Relaxed structures: P-3m1 SnS2(0001) on P63mc InN(11-20)

6 cells of SnS2(0001) on 2 of InN(11-20), with [1-100] along [1-100]; the film is strained by +4.1% and −3.4% in the plane and −0.1% along its normal. The learned potential PET-MAD placed the film on the substrate, for up to three pairs of terminations. DFT then relaxed up to 6 Å on each side of the interface, with the rest of the substrate held and the rest of the film rigid, and the same atoms of each slab alone.

The interface (52 In, 52 N, 48 S and 24 Sn atoms), relaxed in r2SCAN+rVV10:
176
Lattice="0 6.1322 0 -11.4461 0 0 0 0 60.48" pbc="T T F"
N -10.735 1.997 7.914
N -5.012 1.997 7.914
N -7.873 4.13 7.917
N -2.15 4.13 7.917
In -8.709 2.245 8.164
In -2.986 2.245 8.164
In -5.847 3.882 8.167
In -0.124 3.882 8.167
In -11.436 0.993 9.667
N -7.876 1.031 9.712
In -5.713 0.993 9.667
N -2.153 1.031 9.712
N -10.738 5.1 9.712
In -8.574 5.137 9.669
N -5.014 5.1 9.712
In -2.851 5.137 9.669
N -10.751 2.032 11.468
N -5.028 2.032 11.468
In -8.581 2.053 11.506
In -2.858 2.053 11.506
In -11.443 4.077 11.507
N -7.89 4.099 11.469
In -5.72 4.077 11.507
N -2.167 4.099 11.469
In -11.435 1.022 13.248
N -7.88 1.022 13.248
In -5.713 1.022 13.248
N -2.157 1.022 13.248
N -10.741 5.11 13.248
In -8.574 5.11 13.248
N -5.018 5.11 13.248
In -2.851 5.11 13.248
N -10.741 2.044 15.018
In -8.574 2.044 15.018
N -5.018 2.044 15.018
In -2.851 2.044 15.018
In -11.435 4.088 15.018
N -7.88 4.088 15.018
In -5.713 4.088 15.018
N -2.157 4.088 15.018
In -11.435 1.022 16.788
N -7.88 1.022 16.788
In -5.713 1.022 16.788
N -2.157 1.022 16.788
N -10.741 5.11 16.788
In -8.574 5.11 16.788
N -5.018 5.11 16.788
In -2.851 5.11 16.788
N -10.741 2.044 18.558
In -8.574 2.044 18.558
N -5.018 2.044 18.558
In -2.851 2.044 18.558
In -11.435 4.088 18.558
N -7.88 4.088 18.558
In -5.713 4.088 18.558
N -2.157 4.088 18.558
In -11.435 1.022 20.328
N -7.88 1.022 20.328
In -5.713 1.022 20.328
N -2.157 1.022 20.328
N -10.741 5.11 20.328
In -8.574 5.11 20.328
N -5.018 5.11 20.328
In -2.851 5.11 20.328
N -10.741 2.044 22.099
In -8.574 2.044 22.099
N -5.018 2.044 22.099
In -2.851 2.044 22.099
In -11.435 4.088 22.099
N -7.88 4.088 22.099
In -5.713 4.088 22.099
N -2.157 4.088 22.099
In -11.435 1.022 23.869
N -7.88 1.022 23.869
In -5.713 1.022 23.869
N -2.157 1.022 23.869
N -10.741 5.11 23.869
In -8.574 5.11 23.869
N -5.018 5.11 23.869
In -2.851 5.11 23.869
N -10.738 2.038 25.631
In -8.57 2.045 25.632
N -5.022 2.035 25.634
In -2.855 2.05 25.629
In -11.437 4.082 25.634
N -7.877 4.088 25.624
In -5.711 4.08 25.623
N -2.161 4.096 25.639
In -11.437 1.012 27.427
N -7.86 1.006 27.415
In -5.694 1.006 27.439
N -2.148 1.015 27.399
N -10.726 5.116 27.408
In -8.567 5.11 27.422
N -5.005 5.11 27.407
In -2.841 5.119 27.449
In -8.708 2.158 29.013
In -2.874 2.193 29.033
In -5.814 3.911 28.984
N -4.938 2.037 29.139
In -0.051 3.972 29.053
N -7.871 4.062 29.132
N -10.769 2.014 29.17
N -2.115 4.126 29.176
S -1.714 1.62 31.708
S -11.085 4.728 31.736
S -9.092 1.605 31.884
S -3.684 4.687 31.863
S -5.51 1.563 32.005
S -7.258 4.673 32.03
Sn -11.14 2.617 33.137
Sn -1.676 5.674 33.162
Sn -3.574 2.613 33.322
Sn -9.179 5.687 33.39
Sn -7.298 2.618 33.518
Sn -5.435 5.681 33.541
S -11.209 0.578 34.618
S -1.571 3.628 34.624
S -3.415 0.566 34.806
S -9.35 3.602 34.779
S -7.395 0.548 34.978
S -5.37 3.581 34.96
S -9.248 1.493 37.836
S -5.432 1.493 37.836
S -1.617 1.493 37.836
S -11.155 4.559 37.836
S -7.34 4.559 37.836
S -3.525 4.559 37.836
Sn -11.156 2.511 39.298
Sn -7.34 2.511 39.298
Sn -3.525 2.511 39.298
Sn -9.248 5.578 39.298
Sn -5.433 5.578 39.298
Sn -1.617 5.578 39.298
S -11.156 0.463 40.759
S -7.341 0.463 40.759
S -3.525 0.463 40.759
S -9.248 3.529 40.759
S -5.433 3.529 40.759
S -1.618 3.529 40.759
S -9.248 1.493 43.761
S -5.432 1.493 43.761
S -1.617 1.493 43.761
S -11.155 4.559 43.761
S -7.34 4.559 43.761
S -3.525 4.559 43.761
Sn -11.156 2.511 45.223
Sn -7.34 2.511 45.223
Sn -3.525 2.511 45.223
Sn -9.248 5.578 45.223
Sn -5.433 5.578 45.223
Sn -1.617 5.578 45.223
S -11.156 0.463 46.684
S -7.341 0.463 46.684
S -3.525 0.463 46.684
S -9.248 3.529 46.684
S -5.433 3.529 46.684
S -1.618 3.529 46.684
S -9.249 1.406 49.677
S -5.433 1.406 49.677
S -1.618 1.406 49.677
S -11.156 4.472 49.677
S -7.341 4.472 49.677
S -3.526 4.472 49.677
Sn -11.154 2.422 51.137
Sn -7.338 2.422 51.137
Sn -3.523 2.422 51.137
Sn -9.246 5.489 51.137
Sn -5.431 5.489 51.137
Sn -1.615 5.489 51.137
S -11.155 0.372 52.597
S -7.339 0.372 52.597
S -3.524 0.372 52.597
S -9.247 3.439 52.597
S -5.431 3.439 52.597
S -1.616 3.439 52.597

The strained slab of P-3m1 SnS2(0001) alone (48 S and 24 Sn atoms), relaxed in r2SCAN+rVV10:
72
Lattice="0 6.1322 0 -11.4461 0 0 0 0 34.56" pbc="T T F"
S -9.239 1.568 6.944
S -5.423 1.568 6.944
S -1.609 1.568 6.944
S -11.147 4.633 6.944
S -7.332 4.632 6.944
S -3.516 4.633 6.944
Sn -11.145 2.585 8.403
Sn -7.33 2.585 8.403
Sn -3.515 2.585 8.403
Sn -9.238 5.652 8.403
Sn -5.423 5.651 8.403
Sn -1.607 5.651 8.403
S -11.146 0.535 9.864
S -7.329 0.534 9.864
S -3.515 0.535 9.864
S -9.238 3.599 9.864
S -5.422 3.599 9.863
S -1.607 3.599 9.864
S -9.24 1.47 12.856
S -5.425 1.47 12.856
S -1.61 1.47 12.856
S -11.148 4.536 12.856
S -7.333 4.536 12.856
S -3.517 4.536 12.856
Sn -11.148 2.488 14.317
Sn -7.333 2.488 14.317
Sn -3.518 2.488 14.317
Sn -9.241 5.554 14.317
Sn -5.425 5.554 14.317
Sn -1.61 5.554 14.317
S -11.149 0.44 15.779
S -7.333 0.44 15.779
S -3.518 0.44 15.779
S -9.241 3.506 15.779
S -5.425 3.506 15.779
S -1.61 3.506 15.779
S -9.24 1.47 18.781
S -5.425 1.47 18.781
S -1.61 1.47 18.781
S -11.148 4.536 18.781
S -7.333 4.536 18.781
S -3.517 4.536 18.781
Sn -11.148 2.488 20.242
Sn -7.333 2.488 20.242
Sn -3.518 2.488 20.242
Sn -9.241 5.554 20.242
Sn -5.425 5.554 20.242
Sn -1.61 5.554 20.242
S -11.149 0.44 21.704
S -7.333 0.44 21.704
S -3.518 0.44 21.704
S -9.241 3.506 21.704
S -5.425 3.506 21.704
S -1.61 3.506 21.704
S -9.241 1.383 24.696
S -5.426 1.383 24.696
S -1.61 1.383 24.696
S -11.149 4.449 24.696
S -7.333 4.449 24.696
S -3.518 4.449 24.696
Sn -11.146 2.399 26.156
Sn -7.331 2.399 26.156
Sn -3.515 2.399 26.156
Sn -9.239 5.465 26.156
Sn -5.423 5.465 26.156
Sn -1.608 5.465 26.156
S -11.147 0.349 27.616
S -7.332 0.349 27.616
S -3.516 0.349 27.616
S -9.239 3.415 27.616
S -5.424 3.415 27.616
S -1.609 3.415 27.616
